Relaxed structures: R-3m Ti5Al2C3(0001) on Im-3m W(110)

5 cells of Ti5Al2C3(0001) on 6 of W(110), with [10-10] along [1-1-1]; the film is strained by +3.2% and +1.1% in the plane and −1.1% along its normal. The learned potential PET-MAD placed the film on the substrate, for up to three pairs of terminations. DFT then relaxed up to 6 Å on each side of the interface, with the rest of the substrate held and the rest of the film rigid, and the same atoms of each slab alone.

The interface (10 Al, 15 C, 25 Ti and 36 W atoms), relaxed in r2SCAN+rVV10:
86
Lattice="5.4713 0 0 -2.7356 7.7376 0 0 0 40.32" pbc="T T F"
W 0.913 1.292 6.572
W 3.648 1.292 6.572
W 0.001 3.872 6.572
W 2.736 3.872 6.572
W -0.911 6.451 6.572
W 1.825 6.451 6.572
W 0.001 0.001 8.723
W 2.737 0.001 8.723
W -0.911 2.58 8.723
W 1.825 2.58 8.723
W -1.823 5.16 8.723
W 0.913 5.16 8.723
W 0.912 1.29 10.951
W 3.648 1.29 10.951
W 0 3.869 10.951
W 2.736 3.869 10.951
W -0.912 6.448 10.951
W 1.824 6.448 10.951
W 1.822 2.57 13.186
W 4.555 2.57 13.177
W 0.908 5.154 13.184
W 3.645 5.151 13.183
W -0.003 7.73 13.179
W 2.733 7.73 13.185
W 0.909 1.272 15.409
W 3.652 1.265 15.424
W 2.735 3.848 15.413
W 0 3.856 15.415
W -0.931 6.439 15.427
W 1.808 6.44 15.412
W 1.898 2.562 17.602
W 0.832 5.081 17.601
W 3.607 5.175 17.634
W -0.862 2.548 17.662
W -0.025 7.712 17.662
W 2.69 7.707 17.666
Ti 3.893 1.015 20.071
Ti 1.09 2.505 20.124
Ti 3.906 4.037 20.108
Ti 1.238 5.696 20.116
Ti -1.531 7.152 20.108
C 0.242 0.965 21.189
C 2.955 2.524 21.185
C 0.258 4.096 21.169
C 3.02 5.611 21.19
C 0.266 7.185 21.192
Ti 2.08 0.979 22.457
Ti -0.663 2.525 22.456
Ti 2.073 4.072 22.451
Ti -0.646 5.615 22.452
Ti 2.088 7.181 22.454
C 3.906 0.977 23.742
C 1.168 2.525 23.745
C 3.908 4.073 23.741
C 1.175 5.618 23.75
C -1.563 7.167 23.746
Ti 0.253 0.978 24.797
Ti 2.988 2.525 24.797
Ti 0.252 4.073 24.797
Ti 2.988 5.62 24.797
Ti 0.253 7.168 24.797
Al 2.075 0.977 27.068
Al -0.661 2.524 27.068
Al 2.075 4.072 27.068
Al -0.661 5.619 27.068
Al 2.075 7.167 27.068
Ti 0.258 0.974 29.298
Ti 2.993 2.522 29.298
Ti 0.258 4.069 29.298
Ti 2.993 5.617 29.298
Ti 0.258 7.164 29.298
C 3.905 0.974 30.427
C 1.17 2.521 30.427
C 3.905 4.069 30.427
C 1.17 5.616 30.427
C -1.566 7.164 30.427
Ti 2.082 0.974 31.569
Ti -0.653 2.522 31.569
Ti 2.082 4.069 31.569
Ti -0.653 5.617 31.569
Ti 2.082 7.164 31.569
Al 0.278 0.974 33.773
Al 3.013 2.522 33.773
Al 0.278 4.069 33.773
Al 3.013 5.617 33.773
Al 0.278 7.164 33.773

The strained slab of R-3m Ti5Al2C3(0001) alone (10 Al, 15 C and 25 Ti atoms), relaxed in r2SCAN+rVV10:
50
Lattice="5.4713 0 0 -2.7356 7.7376 0 0 0 26.88" pbc="T T F"
Ti 3.903 0.926 6.62
Ti 1.168 2.474 6.62
Ti 3.903 4.021 6.62
Ti 1.168 5.569 6.62
Ti -1.568 7.116 6.62
C 0.246 0.927 7.602
C 2.981 2.474 7.602
C 0.246 4.022 7.602
C 2.982 5.569 7.602
C 0.246 7.117 7.602
Ti 2.071 0.927 8.93
Ti -0.664 2.475 8.93
Ti 2.071 4.022 8.93
Ti -0.664 5.57 8.93
Ti 2.071 7.117 8.93
C 3.897 0.926 10.198
C 1.161 2.474 10.198
C 3.897 4.021 10.198
C 1.161 5.569 10.198
C -1.574 7.117 10.198
Ti 0.244 0.927 11.249
Ti 2.979 2.474 11.249
Ti 0.244 4.022 11.249
Ti 2.979 5.569 11.249
Ti 0.244 7.117 11.249
Al 2.066 0.926 13.52
Al -0.67 2.474 13.52
Al 2.066 4.021 13.52
Al -0.67 5.569 13.52
Al 2.066 7.116 13.52
Ti 0.249 0.924 15.751
Ti 2.985 2.471 15.751
Ti 0.249 4.019 15.751
Ti 2.985 5.566 15.751
Ti 0.249 7.114 15.751
C 3.897 0.923 16.879
C 1.161 2.47 16.879
C 3.897 4.018 16.879
C 1.161 5.566 16.879
C -1.574 7.113 16.879
Ti 2.074 0.924 18.021
Ti -0.662 2.471 18.021
Ti 2.074 4.019 18.021
Ti -0.662 5.566 18.021
Ti 2.074 7.114 18.021
Al 0.269 0.923 20.225
Al 3.005 2.471 20.225
Al 0.269 4.018 20.225
Al 3.005 5.566 20.225
Al 0.269 7.113 20.225

The interface (10 Al, 15 C, 25 Ti and 36 W atoms), relaxed in r2SCAN+rVV10:
86
Lattice="5.4713 0 0 -2.7356 7.7376 0 0 0 40.32" pbc="T T F"
W 0.913 1.292 6.735
W 3.648 1.292 6.735
W 0.001 3.872 6.735
W 2.736 3.872 6.735
W -0.911 6.451 6.735
W 1.825 6.451 6.735
W 0.001 0.001 8.886
W 2.737 0.001 8.886
W -0.911 2.58 8.886
W 1.825 2.58 8.886
W -1.823 5.16 8.886
W 0.913 5.16 8.886
W 0.912 1.29 11.114
W 3.648 1.29 11.114
W 0 3.869 11.114
W 2.736 3.869 11.114
W -0.912 6.448 11.114
W 1.824 6.448 11.114
W 0 0.002 13.346
W 2.736 0.003 13.345
W 1.825 2.58 13.348
W 4.558 2.58 13.347
W 0.91 5.157 13.345
W 3.646 5.156 13.345
W 0.902 1.3 15.579
W 3.63 1.295 15.589
W 0.009 3.861 15.579
W 2.748 3.864 15.591
W 1.822 6.446 15.558
W -0.912 6.45 15.575
W 2.674 7.732 17.743
W -0.903 2.611 17.836
W -1.763 5.213 17.781
W 0.958 5.155 17.756
W -0.058 7.7 17.795
W 1.819 2.549 17.86
Al 0.762 1.003 19.972
Al 3.482 1.359 19.988
Al 0.256 3.898 19.985
Al 2.944 3.949 19.991
Al 1.684 6.481 19.962
Ti -0.958 6.513 22.16
Ti 4.553 0.307 22.292
Ti 1.8 1.927 22.268
Ti -0.992 3.349 22.299
Ti 1.738 4.945 22.297
C 2.686 0.306 23.347
C -0.034 1.856 23.417
C 2.681 3.422 23.444
C -0.078 4.965 23.37
C 2.713 6.496 23.377
Ti 0.894 0.304 24.504
Ti 3.594 1.843 24.53
Ti 0.851 3.414 24.535
Ti 3.608 4.974 24.508
Ti 0.854 6.506 24.5
Al 4.529 0.31 26.776
Al 1.793 1.858 26.776
Al -0.943 3.405 26.776
Al 1.793 4.953 26.776
Al -0.943 6.5 26.776
Ti 0.875 0.31 29.047
Ti 3.611 1.857 29.047
Ti 0.875 3.405 29.047
Ti 3.611 4.952 29.047
Ti 0.875 6.5 29.047
C 2.697 0.309 30.097
C -0.039 1.857 30.097
C 2.697 3.404 30.097
C -0.039 4.952 30.097
C 2.697 6.499 30.097
Ti 4.521 0.309 31.355
Ti 1.785 1.857 31.355
Ti -0.951 3.404 31.355
Ti 1.785 4.952 31.355
Ti -0.951 6.499 31.355
C 0.874 0.308 32.683
C 3.61 1.855 32.683
C 0.874 3.403 32.683
C 3.61 4.95 32.683
C 0.874 6.498 32.683
Ti 2.691 0.308 33.642
Ti -0.045 1.856 33.642
Ti 2.691 3.403 33.642
Ti -0.045 4.951 33.642
Ti 2.691 6.498 33.642

The strained slab of R-3m Ti5Al2C3(0001) alone (10 Al, 15 C and 25 Ti atoms), relaxed in r2SCAN+rVV10:
50
Lattice="5.4713 0 0 -2.7356 7.7376 0 0 0 26.88" pbc="T T F"
Al 0.847 0.324 6.654
Al 3.583 1.872 6.654
Al 0.846 3.419 6.654
Al 3.583 4.967 6.655
Al 0.847 6.515 6.654
Ti 4.497 0.321 8.842
Ti 1.761 1.868 8.842
Ti -0.974 3.416 8.842
Ti 1.762 4.963 8.842
Ti -0.974 6.51 8.842
C 2.675 0.321 9.989
C -0.061 1.868 9.989
C 2.675 3.416 9.989
C -0.061 4.963 9.989
C 2.675 6.511 9.989
Ti 0.853 0.321 11.105
Ti 3.589 1.869 11.105
Ti 0.854 3.416 11.105
Ti 3.589 4.964 11.105
Ti 0.854 6.511 11.105
Al 4.511 0.319 13.361
Al 1.776 1.866 13.361
Al -0.96 3.414 13.361
Al 1.776 4.961 13.361
Al -0.96 6.509 13.361
Ti 0.858 0.318 15.632
Ti 3.593 1.865 15.632
Ti 0.858 3.413 15.632
Ti 3.593 4.96 15.632
Ti 0.858 6.508 15.632
C 2.68 0.317 16.682
C -0.056 1.865 16.682
C 2.68 3.413 16.682
C -0.056 4.96 16.682
C 2.68 6.508 16.682
Ti 4.503 0.318 17.94
Ti 1.768 1.865 17.94
Ti -0.968 3.413 17.94
Ti 1.768 4.96 17.94
Ti -0.968 6.508 17.94
C 0.857 0.316 19.268
C 3.592 1.864 19.268
C 0.857 3.411 19.268
C 3.592 4.959 19.268
C 0.857 6.506 19.268
Ti 2.673 0.317 20.227
Ti -0.062 1.864 20.227
Ti 2.673 3.412 20.227
Ti -0.062 4.959 20.227
Ti 2.673 6.507 20.227

The interface (10 Al, 15 C, 25 Ti and 36 W atoms), relaxed in r2SCAN+rVV10:
86
Lattice="5.4713 0 0 -2.7356 7.7376 0 0 0 40.32" pbc="T T F"
W 0.913 1.292 6.702
W 3.648 1.292 6.702
W 0.001 3.872 6.702
W 2.736 3.872 6.702
W -0.911 6.451 6.702
W 1.825 6.451 6.702
W 0.001 0.001 8.853
W 2.737 0.001 8.853
W -0.911 2.58 8.853
W 1.825 2.58 8.853
W -1.823 5.16 8.853
W 0.913 5.16 8.853
W 0.912 1.29 11.082
W 3.648 1.29 11.082
W 0 3.869 11.082
W 2.736 3.869 11.082
W -0.912 6.448 11.082
W 1.824 6.448 11.082
W 0.002 0.002 13.313
W 2.738 0.002 13.313
W -0.912 2.579 13.316
W 1.827 2.579 13.315
W 0.912 5.156 13.314
W 3.647 5.156 13.313
W 0.903 1.297 15.546
W 0.009 3.859 15.548
W -0.911 6.445 15.542
W 1.827 6.449 15.525
W 3.635 1.295 15.56
W 2.753 3.865 15.557
W 5.429 0.007 17.722
W 0.974 5.166 17.713
W -0.059 7.685 17.749
W 1.814 2.549 17.802
W -0.91 2.608 17.827
W -1.766 5.197 17.765
Al 0.117 4.179 19.936
Al 1.957 6.43 19.929
Al 3.422 1.214 19.96
Al 0.644 1.281 19.952
Al 2.868 3.806 19.955
Ti -0.883 6.408 22.178
Ti 4.625 0.23 22.283
Ti 1.887 1.819 22.286
Ti -0.905 3.264 22.259
Ti 1.817 4.872 22.281
C 0.971 0.212 23.29
C 3.683 1.759 23.35
C 0.924 3.32 23.327
C 3.678 4.877 23.273
C 0.91 6.419 23.297
Ti 2.764 0.214 24.581
Ti 0.038 1.767 24.599
Ti 2.768 3.326 24.601
Ti 0.015 4.866 24.581
Ti 2.773 6.41 24.585
C 4.592 0.221 25.871
C 1.856 1.768 25.871
C -0.879 3.316 25.871
C 1.856 4.863 25.871
C -0.879 6.411 25.871
Ti 0.941 0.221 26.925
Ti 3.677 1.768 26.925
Ti 0.941 3.316 26.925
Ti 3.677 4.863 26.925
Ti 0.941 6.411 26.925
Al 2.764 0.22 29.196
Al 0.028 1.767 29.196
Al 2.764 3.315 29.196
Al 0.028 4.862 29.196
Al 2.764 6.41 29.196
Ti 0.947 0.217 31.432
Ti 3.682 1.764 31.432
Ti 0.946 3.312 31.432
Ti 3.682 4.859 31.432
Ti 0.946 6.407 31.432
C 4.595 0.217 32.57
C 1.859 1.764 32.57
C -0.876 3.312 32.57
C 1.859 4.859 32.57
C -0.876 6.407 32.57
Ti 2.773 0.217 33.662
Ti 0.038 1.765 33.662
Ti 2.773 3.312 33.662
Ti 0.038 4.86 33.662
Ti 2.773 6.407 33.662

The strained slab of R-3m Ti5Al2C3(0001) alone (10 Al, 15 C and 25 Ti atoms), relaxed in r2SCAN+rVV10:
50
Lattice="5.4713 0 0 -2.7356 7.7376 0 0 0 26.88" pbc="T T F"
Al 2.779 0.217 6.621
Al 0.044 1.765 6.621
Al 2.779 3.313 6.621
Al 0.044 4.86 6.621
Al 2.78 6.408 6.621
Ti 4.595 0.222 8.838
Ti 1.86 1.77 8.838
Ti -0.876 3.317 8.838
Ti 1.859 4.865 8.838
Ti -0.876 6.413 8.838
C 0.941 0.223 9.903
C 3.677 1.77 9.903
C 0.941 3.318 9.903
C 3.677 4.865 9.903
C 0.942 6.413 9.903
Ti 2.767 0.222 11.177
Ti 0.031 1.77 11.177
Ti 2.767 3.317 11.177
Ti 0.031 4.865 11.177
Ti 2.767 6.412 11.177
C 4.595 0.221 12.463
C 1.859 1.769 12.463
C -0.876 3.316 12.463
C 1.859 4.864 12.463
C -0.876 6.411 12.463
Ti 0.944 0.221 13.517
Ti 3.68 1.769 13.517
Ti 0.944 3.316 13.517
Ti 3.68 4.864 13.517
Ti 0.944 6.411 13.517
Al 2.767 0.22 15.787
Al 0.031 1.768 15.787
Al 2.767 3.315 15.787
Al 0.031 4.863 15.787
Al 2.767 6.41 15.787
Ti 0.949 0.217 18.023
Ti 3.685 1.765 18.023
Ti 0.949 3.312 18.023
Ti 3.685 4.86 18.023
Ti 0.949 6.407 18.023
C 4.598 0.217 19.162
C 1.862 1.765 19.162
C -0.874 3.312 19.162
C 1.862 4.86 19.162
C -0.874 6.407 19.162
Ti 2.776 0.218 20.254
Ti 0.04 1.765 20.254
Ti 2.776 3.313 20.254
Ti 0.04 4.86 20.254
Ti 2.776 6.408 20.254
